Relaxed surfaces of Mn2Co5SiB2 (P4/mbm)

Miller indices refer to the conventional cell with roughly a = 8.5 Å, c = 2.8 Å. A slab's termination, or an adsorbate's site, needn't be the most stable one. Unless it was free, the lattice is the bulk crystal's, which may come from another functional.

A (110) slab with O added as an adsorbate (16 B, 40 Co, 16 Mn, 1 O and 8 Si atoms, net moment 78.5 μB), relaxed in RPBE with the first 54 atoms held:
81
Lattice="5.6331 0 0 0 12.0675 0 0 0 26.3475" pbc="T T F"
Si 0 0.012 6.063
Si 2.817 6.022 6.063
Co 1.42 7.671 6.841
Co 4.213 7.671 6.841
Co 1.397 10.43 6.841
Co 4.237 10.43 6.841
Mn 0 2.939 6.871
Mn 2.817 3.094 6.871
B 2.817 9.04 7.28
B 0 9.061 7.28
Co 1.43 0.864 7.59
Co 4.203 0.864 7.59
Co 1.386 5.169 7.59
Co 4.247 5.169 7.59
B 0 1.492 8.883
B 2.817 1.506 8.914
Co 1.408 3.017 8.938
Co 4.225 3.017 8.938
B 0 4.528 8.914
B 2.817 4.542 8.883
Mn 0 6.933 8.906
Mn 2.817 6.94 8.909
Co 1.408 9.051 8.884
Co 4.225 9.051 8.884
Mn 0 11.161 8.909
Mn 2.817 11.168 8.906
Co 1.401 0.873 10.232
Co 4.232 0.873 10.232
Co 1.415 5.161 10.232
Co 4.218 5.161 10.232
B 2.817 9.048 10.367
B 0 9.053 10.367
Co 1.405 7.732 11.04
Co 4.228 7.732 11.04
Co 1.411 10.369 11.04
Co 4.222 10.369 11.04
Mn 0 3.025 11.059
Mn 2.817 3.008 11.059
Si 2.817 0.003 11.919
Si 0 6.031 11.919
Si 2.817 6.036 11.928
Si 0 12.065 11.928
Co 1.405 1.698 12.807
Co 4.228 1.698 12.807
Co 1.411 4.335 12.807
Co 4.222 4.335 12.807
Mn 2.817 9.042 12.788
Mn 0 9.059 12.788
B 0 3.02 13.48
B 2.817 3.014 13.48
Co 1.401 6.907 13.616
Co 4.232 6.907 13.616
Co 1.415 11.195 13.616
Co 4.218 11.195 13.616
Mn 2.817 0.906 14.946
Mn 5.631 0.893 14.935
Mn 2.818 5.141 14.935
Mn 5.632 5.127 14.945
Co 1.408 9.051 14.92
Co 4.225 9.051 14.912
Co 1.408 3.017 14.951
Co 4.225 3.017 14.954
B 0.004 7.537 14.977
B 2.812 7.54 14.953
B 0.005 10.562 14.953
B 2.812 10.564 14.977
Co 4.217 6.861 16.235
Co 4.232 11.239 16.236
Co 1.414 6.903 16.274
Co 1.403 11.197 16.275
B 2.817 2.982 16.55
B 5.632 3.053 16.55
Co 1.393 1.657 16.984
Co 4.23 1.662 17.006
Co 1.423 4.378 16.985
Co 4.219 4.373 17.006
Mn 5.6 9.017 17
Mn 2.85 9.083 17
Si 2.794 0.079 17.779
Si 0.022 5.957 17.779
O 4.225 9.06 18.201

A (110) slab (16 B, 40 Co, 16 Mn and 8 Si atoms, net moment 79.7 μB), relaxed in RPBE with the first 54 atoms held:
80
Lattice="5.6331 0 0 0 12.0675 0 0 0 26.3475" pbc="T T F"
Si 0 0.012 6.063
Si 2.817 6.022 6.063
Co 1.42 7.671 6.841
Co 4.213 7.671 6.841
Co 1.397 10.43 6.841
Co 4.237 10.43 6.841
Mn 0 2.939 6.871
Mn 2.817 3.094 6.871
B 2.817 9.04 7.28
B 0 9.061 7.28
Co 1.43 0.864 7.59
Co 4.203 0.864 7.59
Co 1.386 5.169 7.59
Co 4.247 5.169 7.59
B 0 1.492 8.883
B 2.817 1.506 8.914
Co 1.408 3.017 8.938
Co 4.225 3.017 8.938
B 0 4.528 8.914
B 2.817 4.542 8.883
Mn 0 6.933 8.906
Mn 2.817 6.94 8.909
Co 1.408 9.051 8.884
Co 4.225 9.051 8.884
Mn 0 11.161 8.909
Mn 2.817 11.168 8.906
Co 1.401 0.873 10.232
Co 4.232 0.873 10.232
Co 1.415 5.161 10.232
Co 4.218 5.161 10.232
B 2.817 9.048 10.367
B 0 9.053 10.367
Co 1.405 7.732 11.04
Co 4.228 7.732 11.04
Co 1.411 10.369 11.04
Co 4.222 10.369 11.04
Mn 0 3.025 11.059
Mn 2.817 3.008 11.059
Si 2.817 0.003 11.919
Si 0 6.031 11.919
Si 2.817 6.036 11.928
Si 0 12.065 11.928
Co 1.405 1.698 12.807
Co 4.228 1.698 12.807
Co 1.411 4.335 12.807
Co 4.222 4.335 12.807
Mn 2.817 9.042 12.788
Mn 0 9.059 12.788
B 0 3.02 13.48
B 2.817 3.014 13.48
Co 1.401 6.907 13.616
Co 4.232 6.907 13.616
Co 1.415 11.195 13.616
Co 4.218 11.195 13.616
Mn 0 0.899 14.94
Mn 2.817 0.906 14.939
Mn 0 5.128 14.938
Mn 2.816 5.135 14.94
B 2.817 7.54 14.934
Co 1.408 9.051 14.911
Co 4.225 9.051 14.911
B 0 10.562 14.934
Co 1.408 3.017 14.964
Co 4.225 3.017 14.964
B 0 7.525 14.965
B 2.817 10.577 14.965
Co 1.431 6.897 16.257
Co 4.202 6.896 16.257
Co 1.386 11.204 16.258
Co 4.247 11.204 16.258
B 0 3.028 16.567
B 2.816 3.007 16.568
Co 1.419 1.638 17.005
Co 4.214 1.637 17.005
Co 1.397 4.397 17.005
Co 4.236 4.398 17.005
Mn 0 8.97 16.977
Mn 2.817 9.129 16.976
Si 0 6.046 17.785
Si 2.816 12.057 17.784
